BaMgPH (P4/nmm)

This crystal was modelled from BaMgAsH (P4/nmm; itself a constructed crystal) by replacing As by P.

Method
VASP relaxed the cell in HSE06, with PBE PAW potentials (H, Mg, P, Ba_sv_GW), a 520 eV cutoff, Gaussian smearing of 0.02 eV, 25% exact exchange screened at 0.2 1/Å, and energies, forces and stresses corrected to twice the k-points along each axis by r2SCAN's change. That geometry also served for all-electron PBEsol+SOC (FLEUR). A copy was also relaxed with r2SCAN (VASP).

Computing times, on virtual CPUs of a shared AMD EPYC server
Method | k-points | One run
HSE06 (VASP) | 3×3×2 | not given
r2SCAN (VASP) | 5×5×3 | not given
PBEsol+SOC (FLEUR) | 5×5×3 | 8.8 min on 2 CPUs
TASK (GPAW) | 5×5×3 | not given
SCAN+rVV10 (VASP) | 5×5×3 | not given
One run is the wall time to compute the 8-atom cell from scratch, at fixed geometry with those k-points, plus any analysis of its bands, orbitals and charges, which differs between methods. Semilocal runs correct the energies, forces and stresses of HSE06 (VASP) for a coarse k-mesh, and a single run's time leaves them out.

The formation energy's elemental references include orthorhombic P. The HSE06 k-mesh is coarse, which can put its gap about 0.1 eV off.

Structure
The crystal is tetragonal (P4/nmm). Its primitive cell in JSON:
{"lattice_angstrom": [[4.3111, 0.0, 0.0], [0.0, 4.3111, 0.0], [0.0, 0.0, 9.4598]], "species": ["H", "H", "Mg", "Mg", "P", "P", "Ba", "Ba"], "fractional": [[0.0, 0.0, 0.5], [0.5, 0.5, 0.5], [0.0, 0.0, 0.0], [0.5, 0.5, 0.0], [0.5, 0.0, 0.8465], [0.0, 0.5, 0.1535], [0.5, 0.0, 0.3376], [0.0, 0.5, 0.6624]]}

Properties
Method | Band gap (eV) | Formation energy (eV/atom) | Volume per atom (Å³) | Bulk modulus (GPa)
HSE06 | 2.24 | −0.909 | 21.98 | 42
r2SCAN | 1.89 | −0.970 | 22.10 | 43
PBEsol+SOC | 1.40 | n/a | n/a | n/a

In HSE06 the gap is indirect; the valence edge is mainly P p; the conduction edge is mainly Ba d and Mg p. Hartree-Fock in the program VASP has no result, as it failed a test of convergence.

Stability
At 0 K, PBEsol in the program VASP finds no imaginary vibration at the zone centre.